Relaxed point defects in CuGaSnSe4 (I-4)

Each is one defect in a periodic cell, named by the atoms that it adds and removes. Nearby atoms may have rearranged, and its site needn't be the most stable one. Unless it was free, the lattice is the bulk crystal's, which may come from another functional.

Sn in place of one Ga atom (Cu16Ga15Se64Sn17, charge +1), relaxed in r2SCAN:
112
Lattice="0 -11.2181 -11.1899 -11.2181 0 -11.1899 11.2181 0 -11.1899" pbc="T T T"
Se -1.605 -9.846 -29.464
Se -4.332 -9.687 -26.598
Se -1.282 -7.122 -26.583
Se 1.342 -9.614 -26.481
Sn -2.874 -11.194 -25.126
Se -6.895 -9.705 -23.772
Se -1.304 -9.712 -23.758
Se -4.333 -7.129 -23.769
Se 1.293 -7.141 -23.782
Se -1.287 -4.1 -23.777
Se 4.356 -9.69 -23.742
Cu -5.63 -11.211 -22.365
Ga -2.817 -8.402 -22.366
Ga 2.804 -8.412 -22.368
Cu -0.01 -5.632 -22.405
Se -9.706 -9.923 -20.998
Se -4.092 -9.938 -20.978
Se 1.524 -9.942 -20.984
Se 7.146 -9.929 -20.983
Se -7.143 -6.878 -20.983
Se -1.527 -6.885 -20.978
Se 4.084 -6.882 -20.982
Se 1.54 -4.368 -21.023
Se -4.079 -4.337 -20.988
Se -1.516 -1.294 -20.993
Sn -5.615 -8.403 -19.589
Sn -0.006 -8.421 -19.584
Sn 5.604 -8.413 -19.586
Sn -0.022 -2.883 -19.648
Sn -5.605 -2.815 -19.59
Se 1.604 -1.37 -18.277
Se -7.126 -9.931 -18.176
Se -1.523 -9.931 -18.173
Se 4.087 -9.925 -18.173
Se -9.699 -6.9 -18.155
Se -4.09 -6.902 -18.174
Se 1.518 -6.902 -18.183
Se 7.117 -6.881 -18.184
Se -7.131 -4.314 -18.175
Se -1.522 -4.319 -18.155
Se 4.099 -4.335 -18.182
Se -4.094 -1.288 -18.177
Ga -5.594 -11.209 -16.791
Ga -0.001 -11.217 -16.787
Cu -8.389 -8.405 -16.787
Cu -2.811 -8.419 -16.789
Cu 2.797 -8.413 -16.791
Cu 8.397 -8.375 -16.792
Ga -5.611 -5.609 -16.797
Ga 0.006 -5.628 -16.785
Ga 5.609 -5.608 -16.773
Cu -2.839 -2.817 -16.787
Cu 2.813 -2.84 -16.792
Sn -0.001 0.001 -16.8
Se -4.331 -9.691 -15.38
Se 1.273 -9.686 -15.39
Se -6.88 -7.13 -15.388
Se -1.285 -7.139 -15.393
Se 4.323 -7.135 -15.393
Se -9.939 -4.075 -15.388
Se -4.345 -4.088 -15.382
Se 1.276 -4.091 -15.387
Se 6.89 -4.078 -15.388
Se -6.892 -1.524 -15.386
Se 4.324 -1.525 -15.413
Se -1.348 -1.601 -15.298
Sn 2.798 -11.212 -13.996
Sn -8.413 -5.606 -13.997
Sn -2.807 -5.611 -13.995
Sn 2.815 -5.606 -13.984
Sn 8.402 -5.611 -13.984
Sn 2.871 -0.022 -13.932
Se -1.284 -9.702 -12.583
Se -4.332 -7.12 -12.587
Se 1.286 -7.118 -12.588
Se -6.889 -4.099 -12.587
Se -1.295 -4.077 -12.592
Se 4.331 -4.089 -12.578
Se -9.935 -1.514 -12.584
Se -4.355 -1.524 -12.55
Se 1.298 -1.507 -12.568
Se 6.893 -1.512 -12.583
Ga -2.809 -8.409 -11.212
Ga 2.814 -8.401 -11.205
Cu -5.612 -5.61 -11.196
Cu 0.005 -5.589 -11.216
Cu 5.607 -5.61 -11.193
Ga -8.41 -2.807 -11.212
Ga -2.806 -2.806 -11.177
Ga 2.817 -2.813 -11.178
Ga 8.403 -2.814 -11.206
Cu -0.003 0 -11.189
Cu 5.623 -0.008 -11.177
Se -1.544 -6.848 -9.827
Se -4.09 -4.334 -9.795
Se 1.521 -4.33 -9.796
Se -7.152 -1.286 -9.787
Se -1.529 -1.273 -9.791
Se 4.088 -1.278 -9.784
Sn 0.02 -8.337 -8.459
Sn -5.606 -2.804 -8.395
Sn 0.006 -2.797 -8.396
Se -1.52 -4.314 -6.994
Se -4.087 -1.291 -6.985
Se 1.521 -1.286 -6.983
Ga -0.007 -5.587 -5.596
Cu -2.803 -2.805 -5.602
Cu 2.804 -2.8 -5.599
Ga 5.594 -0.007 -5.6
Se -1.277 -1.528 -4.205
Sn -2.799 -0.005 -2.805
Cu -0.003 -0.001 -0.012

Ga in place of one Sn atom (Cu16Ga17Se64Sn15, charge -1), relaxed in r2SCAN:
112
Lattice="0 -11.2181 -11.1899 -11.2181 0 -11.1899 11.2181 0 -11.1899" pbc="T T T"
Ga 0.001 -8.415 -30.77
Se -1.454 -9.856 -29.456
Ga -0.037 -11.155 -28.04
Se -4.319 -9.69 -26.591
Se 1.28 -9.679 -26.599
Se -1.283 -7.146 -26.606
Sn -8.411 -11.216 -25.17
Sn 2.786 -11.207 -25.201
Sn -2.784 -5.62 -25.202
Se -1.288 -9.705 -23.771
Se 4.314 -9.71 -23.775
Se -4.314 -7.117 -23.775
Se 1.288 -7.122 -23.771
Se -1.287 -4.098 -23.771
Se -6.929 -9.693 -23.743
Cu -5.623 -11.213 -22.381
Ga -2.81 -8.419 -22.386
Ga 2.812 -8.406 -22.386
Cu 0 -5.609 -22.385
Cu -11.203 -11.198 -22.348
Ga -8.479 -8.448 -22.315
Se -4.089 -9.938 -20.984
Se 1.522 -9.933 -20.995
Se 7.124 -9.937 -21
Se -7.128 -6.89 -20.993
Se -1.526 -6.891 -20.99
Se 4.087 -6.888 -20.978
Se -4.093 -4.329 -20.996
Se 1.52 -4.325 -20.984
Se -1.531 -1.278 -20.985
Se -9.778 -9.869 -20.9
Sn -5.623 -8.413 -19.588
Sn 0 -8.414 -19.587
Sn 5.627 -8.415 -19.587
Sn 0.003 -2.79 -19.583
Se -9.763 -6.972 -18.267
Se -7.132 -9.93 -18.173
Se -1.513 -9.925 -18.166
Se 4.095 -9.925 -18.179
Se -4.094 -6.902 -18.179
Se 1.513 -6.901 -18.167
Se 7.134 -6.895 -18.173
Se -7.126 -4.321 -18.173
Se -1.518 -4.317 -18.178
Se 4.09 -4.312 -18.168
Se -4.092 -1.29 -18.174
Se 1.516 -1.295 -18.162
Ga -11.18 -5.672 -16.851
Ga -5.611 -11.213 -16.79
Ga 5.61 -11.215 -16.785
Cu -8.439 -8.392 -16.827
Cu -2.808 -8.411 -16.788
Cu 2.804 -8.417 -16.789
Cu 8.436 -8.436 -16.829
Ga -5.607 -5.611 -16.784
Ga -0.006 -5.603 -16.782
Ga 5.612 -5.612 -16.791
Cu -2.801 -2.799 -16.789
Cu 2.8 -2.803 -16.78
Cu 8.412 -2.808 -16.782
Se -4.329 -9.693 -15.388
Se 1.279 -9.692 -15.385
Se -6.9 -7.136 -15.406
Se -1.282 -7.132 -15.391
Se 4.326 -7.131 -15.394
Se -9.947 -4.114 -15.412
Se -4.327 -4.081 -15.387
Se 1.285 -4.092 -15.381
Se 6.886 -4.088 -15.383
Se -6.894 -1.524 -15.394
Se -1.273 -1.494 -15.417
Se 4.328 -1.518 -15.389
Sn -2.796 -11.2 -13.974
Sn -8.412 -5.607 -14.002
Sn -2.805 -5.611 -13.979
Sn 2.796 -5.629 -13.972
Sn -2.804 -0.003 -14.001
Se -1.274 -9.708 -12.56
Se -4.287 -7.134 -12.552
Se 1.274 -7.12 -12.557
Se -6.892 -4.1 -12.575
Se -1.285 -4.109 -12.561
Se 4.319 -4.091 -12.587
Se -9.932 -1.501 -12.564
Se -4.326 -1.509 -12.575
Se 1.288 -1.51 -12.58
Se 6.898 -1.518 -12.588
Cu -5.599 -5.616 -11.191
Cu -0.021 -5.634 -11.153
Cu 5.603 -5.612 -11.205
Ga -8.413 -2.803 -11.192
Ga -2.803 -2.804 -11.191
Ga 2.802 -2.805 -11.193
Ga 8.417 -2.803 -11.193
Cu -0.005 -0.002 -11.195
Cu 5.609 -0.001 -11.206
Ga -2.737 -8.382 -11.126
Se -4.08 -4.329 -9.793
Se 1.529 -4.33 -9.8
Se -7.142 -1.276 -9.787
Se -1.523 -1.281 -9.787
Se 4.087 -1.278 -9.8
Se -1.444 -6.958 -9.705
Sn -5.61 -2.805 -8.403
Sn 0 -2.819 -8.394
Sn 5.609 -2.805 -8.394
Se -1.515 -4.312 -6.973
Se -4.093 -1.297 -6.979
Se 1.518 -1.291 -6.988
Cu 2.798 -2.812 -5.6
Ga 0.007 -0.004 -5.592
Se -1.288 -1.516 -4.199

One Cu vacancy (Cu15Ga16Se64Sn16, charge -1), relaxed in r2SCAN:
111
Lattice="0 -11.2181 -11.1899 -11.2181 0 -11.1899 11.2181 0 -11.1899" pbc="T T T"
Se -1.502 -9.906 -29.39
Se -4.32 -9.692 -26.59
Se 1.276 -9.7 -26.598
Se -1.286 -7.127 -26.588
Sn 2.803 -11.215 -25.191
Sn -2.8 -5.605 -25.174
Se -6.891 -9.694 -23.779
Se -1.291 -9.708 -23.77
Se 4.32 -9.711 -23.764
Se -4.323 -7.129 -23.774
Se 1.285 -7.124 -23.779
Se -1.301 -4.095 -23.759
Cu -5.619 -11.213 -22.385
Ga -2.81 -8.417 -22.38
Ga 2.804 -8.407 -22.387
Cu 0.002 -5.605 -22.388
Cu 5.607 -5.609 -22.378
Ga -8.406 -8.43 -22.349
Ga -2.81 -2.79 -22.349
Se -9.735 -9.918 -21.048
Se -4.086 -9.941 -20.981
Se 1.522 -9.934 -20.991
Se 7.139 -9.931 -21.003
Se -7.119 -6.875 -20.983
Se -1.523 -6.89 -20.99
Se 4.078 -6.886 -20.981
Se -4.102 -4.343 -20.989
Se 1.531 -4.336 -20.984
Se -1.484 -1.301 -21.044
Sn -5.619 -8.417 -19.586
Sn -0.004 -8.417 -19.582
Sn 5.618 -8.422 -19.604
Sn -5.598 -2.804 -19.585
Sn -0.04 -2.807 -19.628
Se -7.134 -9.938 -18.18
Se -1.51 -9.931 -18.158
Se 4.1 -9.922 -18.174
Se -9.698 -6.884 -18.174
Se -4.095 -6.915 -18.165
Se 1.516 -6.91 -18.168
Se 7.123 -6.901 -18.18
Se -7.123 -4.305 -18.165
Se -1.52 -4.335 -18.175
Se 4.095 -4.318 -18.18
Se -4.084 -1.28 -18.181
Se 1.502 -1.313 -18.199
Ga -5.609 -11.213 -16.786
Cu -8.417 -8.414 -16.801
Cu -2.804 -8.42 -16.774
Cu 2.805 -8.422 -16.782
Cu 8.42 -8.412 -16.803
Ga -5.608 -5.609 -16.786
Ga -0.006 -5.614 -16.786
Ga 5.61 -5.609 -16.792
Cu -2.804 -2.806 -16.802
Cu 2.793 -2.809 -16.803
Cu 8.408 -2.799 -16.782
Ga -5.609 -0.005 -16.786
Ga -0.001 0 -16.827
Se -4.342 -9.693 -15.383
Se 1.298 -9.703 -15.371
Se -6.9 -7.129 -15.397
Se -1.267 -7.147 -15.381
Se 4.329 -7.13 -15.396
Se -9.953 -4.071 -15.375
Se -4.32 -4.087 -15.392
Se 1.283 -4.09 -15.393
Se 6.887 -4.088 -15.39
Se -6.881 -1.524 -15.388
Se -1.278 -1.518 -15.411
Se 4.317 -1.526 -15.405
Sn -2.798 -11.185 -13.952
Sn -8.415 -5.598 -13.993
Sn -2.801 -5.622 -13.994
Sn 2.8 -5.616 -13.984
Sn -8.42 -0.035 -13.952
Sn -2.801 -0.005 -14.002
Se -4.327 -7.113 -12.577
Se 1.301 -7.125 -12.568
Se -6.891 -4.103 -12.577
Se -1.284 -4.095 -12.59
Se 4.323 -4.092 -12.585
Se -4.32 -1.508 -12.575
Se 1.292 -1.512 -12.579
Se 6.891 -1.526 -12.588
Se -1.293 -9.773 -12.51
Se -9.925 -1.441 -12.505
Ga -2.776 -8.417 -11.229
Cu -0.006 -5.615 -11.199
Cu 5.607 -5.612 -11.205
Ga -8.443 -2.8 -11.228
Ga -2.801 -2.81 -11.197
Ga 2.812 -2.802 -11.19
Cu -0.001 -0.002 -11.195
Cu 5.615 -0.008 -11.194
Se -1.532 -6.883 -9.79
Se -4.08 -4.331 -9.797
Se 1.52 -4.327 -9.806
Se -7.141 -1.287 -9.808
Se -1.523 -1.283 -9.795
Se 4.083 -1.277 -9.785
Sn 0.042 -8.414 -8.438
Sn -5.616 -2.798 -8.414
Sn 0.006 -2.803 -8.391
Se -1.516 -4.309 -6.977
Se -4.1 -1.297 -6.984
Se 1.509 -1.288 -6.968
Ga 0.007 -5.603 -5.596
Cu 2.799 -2.801 -5.585
Ga -0.001 -0.001 -5.558
Se -1.303 -1.516 -4.184
